Relaxed structures: P41212 Ti5Si4(101) on Fm-3m TiC(100)

1 cell of Ti5Si4(101) on 10 of TiC(100), with [010] along [01-3]; the film is strained by +2.4% and −1.3% in the plane and −0.2% along its normal. The learned potential PET-MAD placed the film on the substrate, for up to three pairs of terminations. DFT then relaxed up to 6 Å on each side of the interface, with the rest of the substrate held and the rest of the film rigid, and the same atoms of each slab alone.

The interface (60 C, 32 Si and 100 Ti atoms), relaxed in r2SCAN+rVV10:
192
Lattice="3.0589 6.1178 0 -12.2356 6.1178 0 0 0 38.4" pbc="T T F"
C -0.001 0 7.553
C -6.119 3.059 7.553
C -3.06 3.059 7.553
C -0.001 3.059 7.553
C -9.178 6.118 7.553
C -6.119 6.118 7.553
C -3.06 6.118 7.553
C -0.001 6.118 7.553
C -9.178 9.177 7.553
C -6.119 9.177 7.553
Ti -1.531 1.53 7.654
Ti -7.649 4.589 7.654
Ti -4.59 4.589 7.654
Ti -1.531 4.589 7.654
Ti 1.528 4.589 7.654
Ti -10.708 7.648 7.654
Ti -7.649 7.648 7.654
Ti -4.59 7.648 7.654
Ti -1.531 7.648 7.654
Ti -7.649 10.707 7.654
Ti -0.001 0.002 9.743
C -1.531 1.529 9.726
Ti -6.119 3.061 9.743
Ti -3.06 3.061 9.743
Ti -0.001 3.061 9.743
C -7.649 4.588 9.726
C -4.59 4.588 9.726
C -1.531 4.588 9.726
C 1.528 4.588 9.726
Ti -9.178 6.12 9.743
Ti -6.119 6.12 9.743
Ti -3.06 6.12 9.743
Ti -0.001 6.12 9.743
C -10.708 7.647 9.726
C -7.649 7.647 9.726
C -4.59 7.647 9.726
C -1.531 7.647 9.726
Ti -9.178 9.178 9.743
Ti -6.119 9.178 9.743
C -7.649 10.706 9.726
Ti -1.53 1.532 11.887
C -3.059 3.058 11.879
C 0 3.058 11.879
Ti -7.648 4.591 11.887
Ti -4.589 4.591 11.887
Ti -1.531 4.591 11.887
Ti 1.528 4.591 11.887
C -9.177 6.117 11.879
C -6.118 6.117 11.879
C -3.059 6.117 11.879
C 0 6.117 11.879
C 3.059 6.117 11.879
Ti -10.707 7.649 11.887
Ti -7.648 7.649 11.887
Ti -4.589 7.649 11.887
Ti -1.531 7.649 11.887
C -9.177 9.176 11.879
C -6.118 9.176 11.879
C -3.059 9.176 11.879
Ti -7.648 10.708 11.887
Ti -0.022 0.012 14.039
C -7.641 4.592 14.019
Ti -9.187 6.134 14.01
Ti -6.104 6.112 14.012
Ti -3.046 6.099 14.042
C -4.576 7.642 14.031
C -10.719 7.657 14.039
C -7.651 7.655 14.043
Ti -9.198 9.191 14.024
Ti -6.107 9.181 13.979
Ti -3.041 9.163 14.031
C -7.656 10.721 14.047
C -1.541 1.528 14.081
Ti -3.059 3.048 14.059
Ti -0.02 3.063 14.057
C -4.582 4.578 14.068
C -1.537 4.583 14.077
C 1.516 4.592 14.071
Ti -0.011 6.115 14.06
C -1.525 7.637 14.078
Ti -7.616 4.629 16.096
Ti -4.548 7.61 16.124
Ti -7.649 7.673 16.099
C -6.111 9.192 16.065
Ti -7.663 10.726 16.115
Ti -1.567 1.524 16.242
C -6.095 3.051 16.23
C -0.031 3.067 16.243
Ti -4.578 4.555 16.188
Ti -1.548 4.572 16.243
Ti 1.502 4.606 16.206
C -9.178 6.141 16.183
C -6.114 6.12 16.19
C 3.037 6.11 16.244
Ti -1.525 7.623 16.236
Ti -10.73 7.664 16.17
C -9.167 9.203 16.217
C -3.077 3.038 16.312
C -3.065 6.084 16.254
C -0.017 6.107 16.294
Ti -5.974 9.207 17.981
Ti -6.141 6.098 18.228
Ti -9.192 6.175 18.223
C -10.707 7.669 18.224
Ti -0.023 0.015 18.33
Ti -0.039 3.05 18.312
C -7.649 4.623 18.3
Ti -3.131 6.071 18.332
C -4.605 7.657 18.309
Ti -9.202 9.219 18.279
Ti -3.064 9.165 18.298
Ti -0.016 6.086 18.446
C -1.511 1.51 18.545
Ti -3.105 3.017 18.474
C 1.539 4.555 18.547
C -1.584 4.549 18.572
C -4.658 4.592 18.614
C -1.614 7.62 18.551
C -7.566 10.738 18.606
C -7.57 7.77 18.659
Si -7.156 9.392 19.964
Si -10.826 7.84 20.058
Ti -7.888 4.675 20.329
Ti -5.181 7.699 20.28
Ti -1.567 4.474 20.707
Ti -2.202 7.316 20.655
Ti -8.445 7.524 20.738
Ti 1.467 4.271 20.766
Ti -0.922 1.584 20.9
Ti -4.631 4.729 20.92
Ti -10.837 5.438 20.876
Si 0.062 6.332 20.976
Si -3.257 2.566 21.471
Si -3.623 9.147 21.703
Si -6.569 6.328 21.947
Ti -6.251 9.277 22.218
Si -8.881 5.711 22.44
Si -8.763 9.644 22.378
Ti -10.595 7.622 22.613
Si -0.108 3.348 22.774
Si -2.613 5.821 22.787
Si 2.67 5.841 22.758
Ti -4.639 7.3 23.181
Ti -0.037 5.927 23.415
Ti -1.933 8.379 23.465
Ti -2.463 3.421 23.712
Ti -7.926 7.689 23.761
Ti -7.077 4.492 23.859
Si -4.517 4.932 24.076
Ti 1.908 3.884 24.316
Ti -7.375 11.128 24.341
Si -6.025 8.922 24.753
Ti -0.436 1.249 24.859
Si -10.063 7.597 25.133
Si -0.523 3.999 25.189
Si -0.102 7.658 25.242
Si -3.772 8.292 25.325
Ti -2.353 6.083 25.59
Si -8.17 6.195 25.741
Ti -4.754 3.402 26.066
Ti -5.634 6.517 26.142
Si -9.222 11.076 26.299
Ti 0.569 5.682 26.697
Ti -7.98 8.818 26.653
Ti -5.018 10.051 26.727
Ti 1.182 2.954 26.951
Ti -1.86 3.137 27.191
Ti -10.303 6.219 27.234
Si -0.48 0.925 27.511
Si -0.894 7.537 27.528
Si -3.74 5.211 27.596
Ti -3.414 7.912 27.813
Si -5.98 4.462 28.009
Si -5.922 8.16 28.206
Ti -7.747 6.238 28.356
Si -9.432 8.092 28.698
Si -6.704 10.419 28.738
Si 0.133 4.411 28.852
Ti -9.436 10.726 28.929
Ti -1.939 5.83 29.144
Ti -4.225 3.164 29.297
Ti 0.823 6.945 29.466
Ti 0.395 1.978 29.638
Ti -5.066 6.323 29.671
Si -1.779 3.341 29.905
Ti -4.422 9.766 29.862
Ti -7.418 8.407 30.265
Si -2.968 7.745 30.398
Ti -9.784 6.224 30.48
Si -7.273 5.977 30.932
Si 2.894 6.065 30.918
Si -9.784 8.882 30.891

The strained slab of P41212 Ti5Si4(101) alone (32 Si and 40 Ti atoms), relaxed in r2SCAN+rVV10:
72
Lattice="3.0589 6.1178 0 -12.2356 6.1178 0 0 0 25.6" pbc="T T F"
Si -6.815 9.518 7.025
Si -11.02 7.956 7.603
Ti -5.23 7.7 7.697
Ti -7.883 4.741 7.79
Si 0.02 6.26 8.095
Ti -8.535 7.885 8.149
Ti -7.828 11.529 8.338
Ti -2.445 7.057 8.492
Ti -1.629 4.358 8.645
Ti 1.366 4.2 8.722
Ti -0.938 1.511 8.895
Si -3.353 2.325 9.061
Ti -4.622 4.694 9.138
Si -3.691 9.129 9.211
Si -6.638 6.471 9.345
Ti -6.259 9.323 9.659
Si -8.908 5.797 9.843
Si -8.758 9.652 9.983
Ti -10.599 7.647 10.215
Si 2.718 5.783 10.432
Si -0.157 3.326 10.527
Si -2.624 5.78 10.557
Ti -4.696 7.283 10.732
Ti -0.028 6.04 10.823
Ti -2.01 8.372 11.058
Ti -2.535 3.356 11.309
Ti -7.122 4.544 11.348
Ti -7.939 7.669 11.311
Si -4.58 4.932 11.746
Ti 1.893 3.872 11.944
Ti -7.324 11.159 11.894
Si -6.045 8.94 12.273
Ti -0.452 1.262 12.452
Si -10.068 7.594 12.719
Si -0.577 4.039 12.787
Si -0.14 7.652 12.834
Si -3.81 8.287 12.916
Ti -2.39 6.078 13.182
Si -8.207 6.19 13.333
Ti -4.792 3.397 13.658
Ti -5.672 6.512 13.733
Si -9.259 11.071 13.892
Ti -8.018 8.812 14.245
Ti 0.531 5.676 14.289
Ti -5.055 10.046 14.319
Ti 1.145 2.948 14.543
Ti -1.897 3.131 14.783
Ti -10.341 6.214 14.826
Si -0.518 0.92 15.103
Si -0.932 7.532 15.12
Si -3.777 5.206 15.188
Ti -3.452 7.907 15.405
Si -6.017 4.457 15.6
Si -5.959 8.154 15.798
Ti -7.785 6.233 15.948
Si -9.469 8.086 16.29
Si -6.742 10.414 16.331
Si 0.095 4.406 16.445
Ti -9.474 10.721 16.521
Ti -1.977 5.824 16.736
Ti -4.263 3.159 16.889
Ti 0.786 6.94 17.058
Ti 0.357 1.972 17.23
Ti -5.104 6.317 17.263
Si -1.816 3.336 17.497
Ti -4.459 9.761 17.453
Ti -7.455 8.401 17.857
Si -3.006 7.74 17.99
Ti -9.821 6.219 18.072
Si -7.31 5.972 18.524
Si 2.856 6.059 18.51
Si -9.821 8.877 18.483

The interface (60 C, 32 Si and 100 Ti atoms), relaxed in r2SCAN+rVV10:
192
Lattice="3.0589 6.1178 0 -12.2356 6.1178 0 0 0 38.4" pbc="T T F"
C -0.001 0 7.37
C -6.119 3.059 7.37
C -3.06 3.059 7.37
C -0.001 3.059 7.37
C -9.178 6.118 7.37
C -6.119 6.118 7.37
C -3.06 6.118 7.37
C -0.001 6.118 7.37
C -9.178 9.177 7.37
C -6.119 9.177 7.37
Ti -1.531 1.53 7.47
Ti -7.649 4.589 7.47
Ti -4.59 4.589 7.47
Ti -1.531 4.589 7.47
Ti 1.528 4.589 7.47
Ti -10.708 7.648 7.47
Ti -7.649 7.648 7.47
Ti -4.59 7.648 7.47
Ti -1.531 7.648 7.47
Ti -7.649 10.707 7.47
C -1.531 1.529 9.543
C -7.649 4.588 9.543
C -4.59 4.588 9.543
C -1.531 4.588 9.543
C 1.528 4.588 9.543
C -10.708 7.647 9.543
C -7.649 7.647 9.543
C -4.59 7.647 9.543
C -1.531 7.647 9.543
C -7.649 10.706 9.543
Ti -0.001 0.002 9.559
Ti -6.119 3.061 9.559
Ti -3.06 3.061 9.559
Ti -0.001 3.061 9.559
Ti -9.178 6.12 9.559
Ti -6.119 6.12 9.559
Ti -3.06 6.12 9.559
Ti -0.001 6.12 9.559
Ti -9.178 9.178 9.559
Ti -6.119 9.178 9.559
Ti -1.53 1.532 11.704
C -3.059 3.058 11.696
C 0 3.058 11.696
Ti -7.648 4.591 11.704
Ti -4.589 4.591 11.704
Ti -1.531 4.591 11.704
Ti 1.528 4.591 11.704
C -9.177 6.117 11.696
C -6.118 6.117 11.696
C -3.059 6.117 11.696
C 0 6.117 11.696
C 3.059 6.117 11.696
Ti -10.707 7.649 11.704
Ti -7.648 7.649 11.704
Ti -4.589 7.649 11.704
Ti -1.531 7.649 11.704
C -9.177 9.176 11.696
C -6.118 9.176 11.696
C -3.059 9.176 11.696
Ti -7.648 10.708 11.704
C -1.521 1.52 13.849
Ti -3.056 3.054 13.832
Ti 0 3.058 13.842
C -4.601 4.599 13.837
Ti -3.071 6.12 13.839
Ti 0.008 6.112 13.842
C -1.534 7.646 13.849
Ti -9.163 9.189 13.844
Ti -3.073 9.18 13.84
C -7.662 4.597 13.894
C -1.524 4.576 13.858
C 1.541 4.587 13.891
Ti -9.177 6.117 13.853
Ti -6.123 6.126 13.854
C -10.703 7.648 13.898
C -7.651 7.656 13.894
C -4.601 7.654 13.856
Ti -6.126 9.186 13.862
C -7.649 10.712 13.89
Ti -9.175 12.228 13.856
C -3.066 3.053 15.948
Ti -1.542 7.63 15.938
Ti -10.695 7.655 15.938
Ti -1.504 1.508 15.987
C -6.137 3.071 15.999
Ti -7.679 4.616 16.006
Ti -4.609 4.59 15.951
Ti -1.521 4.577 15.956
Ti 1.54 4.562 15.993
C -3.056 6.114 15.991
C -0.002 6.086 16.011
Ti -7.647 7.649 15.998
Ti -4.607 7.667 15.996
Ti -7.637 10.743 16.047
C 0.036 3.055 16.081
C -12.219 6.117 16.109
C -9.188 6.144 16.101
C -6.154 6.135 16.073
C -9.172 9.173 16.062
C -6.128 9.199 16.093
Ti -3.083 3.042 17.949
C -1.553 1.507 18.03
Ti -6.097 3.078 18.045
C -4.613 4.619 18.02
Ti -3.062 6.083 18.031
Ti -0.05 6.091 18.054
C -4.578 7.635 18.085
Ti -9.021 9.178 18.096
Ti -0.044 3.074 18.194
Ti -9.194 6.149 18.236
Ti -6.134 6.138 18.172
Ti 3.008 6.112 18.237
C -1.524 7.632 18.158
Ti -6.095 9.199 18.212
C -1.566 4.536 18.257
C -7.667 4.622 18.401
C -7.681 10.738 18.38
C 1.525 4.6 18.547
C -7.625 7.66 18.472
C -10.646 7.755 19.004
Si -1.909 1.577 19.821
Si -4.457 4.366 19.831
Si -4.154 7.691 19.857
Si -10.269 9.387 20.098
Ti -1.445 7.727 20.247
Si -8.454 4.795 20.323
Ti -1.992 4.112 20.363
Ti 0.82 5.281 20.727
Ti -7.944 10.711 20.724
Ti -8.794 7.467 20.815
Ti 0.327 1.631 20.928
Ti -6.402 3.522 21.161
Ti -6.135 8.476 21.206
Si -6.782 5.978 21.715
Ti -4.056 6.15 21.749
Si -3.987 3.534 22.011
Si -1.334 5.868 22.04
Ti -2.326 1.658 22.278
Si -0.545 3.578 22.417
Si 2.544 5.918 22.49
Ti -10.28 9.415 22.669
Si -10.45 6.676 22.819
Si -7.803 9.111 22.944
Si -4.316 8.568 23.14
Ti -8.753 4.631 23.386
Ti -1.884 7.818 23.4
Ti -5.705 4.526 23.652
Ti 0.446 5.465 23.874
Ti -6.319 7.246 23.914
Ti -2.557 4.275 23.992
Si -3.844 6.517 24.334
Ti -0.196 1.902 24.391
Ti -8.533 11.047 24.469
Si -2.757 1.611 24.87
Ti -9.229 7.613 24.981
Si 1.589 3.705 25.277
Si -7.363 5.57 25.396
Si -6.967 9.201 25.362
Si -4.654 3.014 25.478
Ti -4.209 8.94 25.743
Si -0.628 4.355 25.896
Ti -4.909 5.415 26.221
Ti -1.9 6.573 26.291
Si -11.392 6.454 26.449
Ti 1.357 6.065 26.826
Ti -2.507 3.091 26.867
Ti -9.35 4.902 26.877
Ti -8.837 9.91 27.128
Ti 0.7 2.695 27.433
Ti -6.865 7.57 27.365
Si -9.455 7.337 27.632
Si -6.97 4.862 27.661
Si -4.076 7.314 27.753
Ti -5.175 3.076 27.962
Si -3.335 5.072 28.175
Si -0.425 7.334 28.343
Ti -0.834 4.727 28.515
Si -1.225 1.91 28.816
Si 1.721 4.522 28.974
Ti -11.461 6.22 29.038
Si -7.112 9.993 29.127
Ti -4.69 9.131 29.279
Ti -5.439 5.729 29.441
Ti -8.46 5.879 29.531
Ti -9.259 8.593 29.711
Ti -2.386 6.931 29.833
Ti -3.085 3.347 30.007
Si -6.818 7.789 30.108
Ti 0.673 6.285 30.366
Ti 0.224 3.054 30.475
Si -5.589 3.352 30.536
Si -1.323 4.935 31.116

The strained slab of P41212 Ti5Si4(101) alone (32 Si and 40 Ti atoms), relaxed in r2SCAN+rVV10:
72
Lattice="3.0589 6.1178 0 -12.2356 6.1178 0 0 0 25.6" pbc="T T F"
Si -1.879 1.344 7.033
Si -4.405 4.268 7.089
Si -3.966 7.668 7.118
Ti -1.33 7.79 7.515
Si -9.804 9.28 7.574
Ti -2.033 3.782 7.695
Si -8.637 4.911 8.097
Ti 0.955 5.147 8.124
Ti 0.328 1.727 8.31
Ti -6.449 3.542 8.409
Ti -6.028 8.523 8.525
Ti -8.019 10.844 8.69
Ti -8.764 7.404 8.878
Ti -4.057 6.162 9.037
Si -6.718 5.979 9.129
Si -1.332 5.834 9.236
Si -4.036 3.537 9.294
Ti -2.373 1.662 9.633
Si -0.542 3.576 9.781
Si 2.452 6.008 9.981
Ti -10.279 9.447 10.192
Si -10.592 6.747 10.409
Si -4.301 8.598 10.506
Si -7.752 9.108 10.489
Ti -1.863 7.786 10.748
Ti -8.72 4.725 10.811
Ti -5.669 4.526 11.046
Ti -2.601 4.246 11.341
Ti 0.354 5.464 11.262
Ti -6.301 7.236 11.305
Si -3.83 6.522 11.705
Ti -0.251 1.962 11.847
Ti -8.56 11.066 11.926
Si -2.786 1.625 12.252
Ti -9.22 7.644 12.401
Si 1.586 3.718 12.686
Si -7.365 5.583 12.805
Si -6.97 9.214 12.772
Si -4.656 3.027 12.888
Ti -4.211 8.953 13.153
Si -0.63 4.368 13.306
Ti -4.912 5.428 13.631
Ti -1.902 6.586 13.7
Si -11.394 6.467 13.859
Ti 1.355 6.078 14.235
Ti -2.51 3.104 14.277
Ti -9.352 4.915 14.287
Ti -8.84 9.923 14.537
Ti 0.698 2.708 14.843
Ti -6.868 7.582 14.775
Si -9.458 7.35 15.041
Si -6.972 4.875 15.07
Si -4.078 7.327 15.163
Ti -5.177 3.089 15.372
Si -3.338 5.085 15.585
Si -0.427 7.347 15.752
Ti -0.836 4.74 15.925
Si -1.227 1.923 16.226
Si 1.719 4.535 16.384
Ti -11.463 6.233 16.448
Si -7.114 10.006 16.536
Ti -4.692 9.144 16.688
Ti -5.442 5.742 16.851
Ti -8.463 5.892 16.941
Ti -9.261 8.606 17.121
Ti -2.389 6.944 17.242
Ti -3.088 3.36 17.416
Si -6.821 7.802 17.518
Ti 0.67 6.298 17.776
Ti 0.222 3.067 17.885
Si -5.592 3.365 17.946
Si -1.326 4.948 18.525

The interface (60 C, 32 Si and 100 Ti atoms), relaxed in r2SCAN+rVV10:
192
Lattice="3.0589 6.1178 0 -12.2356 6.1178 0 0 0 38.4" pbc="T T F"
C -0.001 0 7.414
C -6.119 3.059 7.414
C -3.06 3.059 7.414
C -0.001 3.059 7.414
C -9.178 6.118 7.414
C -6.119 6.118 7.414
C -3.06 6.118 7.414
C -0.001 6.118 7.414
C -9.178 9.177 7.414
C -6.119 9.177 7.414
Ti -1.531 1.53 7.515
Ti -7.649 4.589 7.515
Ti -4.59 4.589 7.515
Ti -1.531 4.589 7.515
Ti 1.528 4.589 7.515
Ti -10.708 7.648 7.515
Ti -7.649 7.648 7.515
Ti -4.59 7.648 7.515
Ti -1.531 7.648 7.515
Ti -7.649 10.707 7.515
Ti -0.001 0.002 9.604
C -1.531 1.529 9.588
Ti -6.119 3.061 9.604
Ti -3.06 3.061 9.604
Ti -0.001 3.061 9.604
C -7.649 4.588 9.588
C -4.59 4.588 9.588
C -1.531 4.588 9.588
C 1.528 4.588 9.588
Ti -9.178 6.12 9.604
Ti -6.119 6.12 9.604
Ti -3.06 6.12 9.604
Ti -0.001 6.12 9.604
C -10.708 7.647 9.588
C -7.649 7.647 9.588
C -4.59 7.647 9.588
C -1.531 7.647 9.588
Ti -9.178 9.178 9.604
Ti -6.119 9.178 9.604
C -7.649 10.706 9.588
Ti -1.53 1.532 11.749
C -3.059 3.058 11.741
C 0 3.058 11.741
Ti -7.648 4.591 11.749
Ti -4.589 4.591 11.749
Ti -1.531 4.591 11.749
Ti 1.528 4.591 11.749
C -9.177 6.117 11.741
C -6.118 6.117 11.741
C -3.059 6.117 11.741
C 0 6.117 11.741
C 3.059 6.117 11.741
Ti -10.707 7.649 11.749
Ti -7.648 7.649 11.749
Ti -4.589 7.649 11.749
Ti -1.531 7.649 11.749
C -9.177 9.176 11.741
C -6.118 9.176 11.741
C -3.059 9.176 11.741
Ti -7.648 10.708 11.749
C -1.539 1.533 13.901
Ti -6.12 3.063 13.911
Ti -3.072 3.068 13.907
Ti -0.009 3.065 13.875
C -7.639 4.583 13.924
C -4.59 4.591 13.927
C -1.543 4.599 13.905
C 1.523 4.592 13.895
Ti -9.164 6.112 13.891
Ti -6.113 6.116 13.915
Ti -3.065 6.123 13.917
Ti -0.012 6.125 13.896
Ti 3.055 6.117 13.881
C -10.703 7.643 13.872
C -7.639 7.643 13.914
C -4.589 7.648 13.935
C -1.538 7.654 13.937
Ti -9.166 9.173 13.884
Ti -6.107 9.172 13.902
C -7.638 10.703 13.904
Ti -1.567 1.529 16.018
C -0.008 3.066 15.999
Ti -1.537 4.604 16.047
Ti 1.531 4.599 15.998
C 3.05 6.101 16.026
Ti -10.691 7.635 15.969
C -9.156 9.182 16.039
Ti -7.63 10.689 16.019
C -3.071 3.051 16.116
Ti -7.647 4.583 16.071
Ti -4.595 4.594 16.094
C -9.156 6.101 16.064
C -6.121 6.122 16.116
C -3.066 6.14 16.131
C -0.008 6.138 16.099
Ti -7.625 7.643 16.053
Ti -4.595 7.649 16.083
Ti -1.541 7.66 16.069
C -6.112 9.174 16.094
C -3.069 9.175 16.128
Ti 0.042 3.029 17.986
C -10.706 7.623 17.993
C -1.525 4.625 18.15
Ti -9.164 6.125 18.123
Ti -9.168 9.176 18.086
Ti -9.179 12.21 18.052
Ti -3.064 3.068 18.245
C 1.531 4.547 18.246
C -4.565 4.594 18.228
Ti -6.134 6.108 18.217
Ti 0.003 6.131 18.21
Ti -3.065 6.152 18.229
Ti -6.134 9.179 18.215
Ti -3.084 9.178 18.206
C -1.483 1.513 18.263
C -7.709 7.649 18.337
C -7.665 10.75 18.315
C -7.622 4.598 18.384
C -4.619 7.617 18.434
C -1.57 7.677 18.451
Si -10.678 7.613 19.808
Si -1.131 4.367 19.921
Si -4.769 4.553 20.125
Ti -1.046 1.523 20.288
Ti 1.46 4.068 20.331
Ti -7.769 11.123 20.484
Ti -8.176 7.672 20.61
Si -6.208 9.263 20.59
Ti -7.333 4.68 20.674
Ti -4.899 7.257 20.716
Ti -2.12 8.147 20.799
Ti -2.803 3.242 21.32
Si -2.968 5.777 21.544
Ti -0.318 6.069 21.765
Si -0.367 3.404 22.016
Si 2.379 5.72 21.988
Ti -10.924 7.645 22.256
Si -9.087 9.532 22.291
Si -9.096 5.822 22.371
Si -6.757 6.551 22.723
Si -3.993 9.011 22.715
Ti -6.576 9.242 22.862
Si -3.798 2.238 23.175
Ti -5.034 4.528 23.285
Ti -1.299 1.531 23.393
Ti -2.06 4.364 23.658
Ti -2.73 7.052 23.828
Ti -8.111 11.423 23.815
Ti 1.133 4.116 23.939
Si -0.197 6.332 24.317
Ti -7.885 4.792 24.372
Ti -8.773 7.886 24.35
Si -11.322 7.568 24.843
Ti -5.607 7.413 24.984
Si -3.306 9.04 25.344
Si -6.986 9.662 25.258
Si -3.702 5.409 25.377
Si -0.993 2.853 25.459
Ti -3.603 2.661 25.714
Si -9.204 10.314 25.877
Ti -1.255 5.251 26.193
Ti 1.767 6.417 26.276
Si -7.735 6.273 26.454
Ti -5.683 4.746 26.845
Ti -10.283 5.941 26.784
Ti 1.166 2.92 26.861
Ti -5.172 9.732 27.091
Ti -3.215 7.397 27.333
Ti -7.901 8.628 27.398
Si -3.311 4.693 27.636
Si -5.816 7.162 27.65
Si -0.42 7.155 27.716
Ti -1.512 2.918 27.942
Si 0.323 4.918 28.139
Si 0.19 1.073 28.343
Ti -9.427 10.7 28.489
Si -6.915 10.484 28.807
Si -9.765 7.913 28.898
Si -6.474 3.676 29.041
Ti -7.857 5.943 29.093
Ti -4.086 2.84 29.257
Ti -1.777 5.568 29.407
Ti -4.781 5.688 29.516
Ti -5.551 8.498 29.698
Ti 1.25 6.791 29.794
Ti 0.556 3.233 29.993
Si -3.152 7.609 30.073
Ti -10.947 6.131 30.393
Si -1.943 3.207 30.518
Ti -8.25 9.179 30.571
Si -6.11 10.593 31.029
Si 2.28 4.828 31.068

The strained slab of P41212 Ti5Si4(101) alone (32 Si and 40 Ti atoms), relaxed in r2SCAN+rVV10:
72
Lattice="3.0589 6.1178 0 -12.2356 6.1178 0 0 0 25.6" pbc="T T F"
Si -10.363 7.302 7.033
Si -0.716 4.119 7.083
Ti -0.535 1.571 7.559
Si -6.101 9.126 7.583
Ti 1.663 3.613 7.718
Si -4.945 4.721 8.102
Ti -7.603 11.094 8.142
Ti -8.186 7.692 8.345
Ti -2.754 3.352 8.455
Ti -2.433 8.386 8.629
Ti -7.385 4.555 8.727
Ti -5.097 7.219 8.896
Si -3.032 5.794 9.124
Ti -0.4 6.035 9.062
Si 2.337 5.695 9.228
Si -0.347 3.423 9.319
Ti -10.92 7.638 9.645
Si -9.1 9.54 9.804
Si -9.165 5.847 9.993
Ti -6.607 9.288 10.209
Si -6.914 6.58 10.446
Si -3.707 2.299 10.491
Si -4.106 8.935 10.531
Ti -1.262 1.532 10.724
Ti -5.07 4.536 10.832
Ti -2.012 4.359 11.059
Ti -2.641 7.072 11.319
Ti -8.212 11.432 11.275
Ti 1.085 4.11 11.35
Si -0.164 6.36 11.706
Ti -7.961 4.784 11.948
Ti -8.823 7.914 11.873
Si -11.36 7.591 12.262
Ti -5.566 7.474 12.447
Si -6.985 9.677 12.701
Si -3.701 5.424 12.82
Si -3.306 9.055 12.787
Si -0.992 2.868 12.903
Ti -3.602 2.676 13.158
Si -9.203 10.329 13.32
Ti -1.254 5.266 13.637
Ti 1.767 6.432 13.719
Si -7.734 6.288 13.897
Ti -10.282 5.956 14.228
Ti 1.167 2.935 14.304
Ti -5.682 4.761 14.288
Ti -5.172 9.747 14.535
Ti -3.214 7.412 14.776
Ti -7.9 8.643 14.842
Si -3.31 4.708 15.079
Si -5.815 7.177 15.093
Si -0.42 7.17 15.16
Ti -1.511 2.933 15.386
Si 0.324 4.934 15.582
Si 0.191 1.088 15.787
Ti -9.426 10.716 15.932
Si -6.914 10.499 16.25
Si -9.764 7.928 16.342
Si -6.473 3.691 16.484
Ti -7.856 5.959 16.536
Ti -4.085 2.855 16.701
Ti -1.776 5.583 16.851
Ti -4.781 5.704 16.959
Ti -5.55 8.513 17.142
Ti 1.251 6.806 17.237
Ti 0.557 3.248 17.436
Si -3.151 7.624 17.516
Ti -10.946 6.146 17.836
Si -1.943 3.222 17.962
Ti -8.249 9.194 18.014
Si 2.281 4.843 18.511
Si -6.109 10.608 18.472
